Relaxed point defects in Sn2LaSe2I3 (Cmcm)

Each is one defect in a periodic cell, named by the atoms that it adds and removes. Nearby atoms may have rearranged, and its site needn't be the most stable one. Unless it was free, the lattice is the bulk crystal's, which may come from another functional.

One Sn vacancy (I30La10Se20Sn19, net moment 0.8 μB), relaxed in r2SCAN:
79
Lattice="-10.9889 -7.3485 0 10.9889 -7.3485 0 0 -14.697 17.4234" pbc="T T T"
Sn -2.103 -12.445 0.334
Sn 2.103 -12.445 0.334
Sn 0 -5.361 0.408
Sn -4.447 -5.328 0.442
Sn 4.447 -5.328 0.442
Se -4.362 -11.237 1.455
Se 0 -11.19 1.464
Se 4.362 -11.237 1.455
Se -2.219 -3.967 1.466
Se 2.219 -3.967 1.466
I 0 -15.717 2.424
I -2.196 -8.351 2.496
I 2.196 -8.351 2.496
I -6.611 -8.341 2.464
I 6.611 -8.341 2.464
I -6.567 -12.339 4.346
I 6.567 -12.339 4.346
I 0 -5.008 4.346
I -2.208 -12.329 4.383
I 2.208 -12.329 4.383
La -8.787 -9.98 4.353
La 0 -9.97 4.378
La 8.787 -9.98 4.353
La -4.381 -9.936 4.383
La 4.381 -9.936 4.383
I -4.386 -15.684 6.307
I 0 -15.689 6.269
I 4.386 -15.684 6.307
I -2.2 -8.331 6.348
I 2.2 -8.331 6.348
Se -2.196 -18.636 7.229
Se 2.196 -18.636 7.229
Se -4.4 -11.274 7.248
Se 4.4 -11.274 7.248
Se 0 -11.262 7.275
Sn 0 -20.052 8.24
Sn -6.591 -12.699 8.246
Sn 6.591 -12.699 8.246
Sn -2.198 -12.687 8.257
Sn 2.198 -12.687 8.257
Sn -6.587 -16.705 9.186
Sn -2.192 -16.71 9.162
Sn 2.192 -16.71 9.162
Sn 6.587 -16.705 9.186
Sn 0 -9.361 9.25
Se -4.377 -18.127 10.174
Se 0 -18.129 10.174
Se 4.377 -18.127 10.174
Se -2.22 -10.779 10.195
Se 2.22 -10.779 10.195
I -2.188 -21.066 11.13
I 2.188 -21.066 11.13
I -4.397 -13.695 11.136
I 4.397 -13.695 11.136
I 0 -13.683 11.211
I 0 -24.371 12.984
La -4.383 -19.438 13.048
La 4.383 -19.438 13.048
I -6.541 -17.013 13.022
I 6.541 -17.013 13.022
La -8.767 -19.363 13.12
La 0 -19.42 13.066
La 8.767 -19.363 13.12
I -2.193 -17.042 13.055
I 2.193 -17.042 13.055
I -6.55 -21.072 14.973
I 6.55 -21.072 14.973
I -2.183 -21.036 14.979
I 2.183 -21.036 14.979
I 0 -13.629 15.056
Se -2.209 -25.285 15.88
Se 2.209 -25.285 15.88
Se -4.384 -18.119 15.933
Se 4.384 -18.119 15.933
Se 0 -18.076 15.955
Sn -4.366 -24.078 16.87
Sn 4.366 -24.078 16.87
Sn -2.21 -16.702 17.003
Sn 2.21 -16.702 17.003
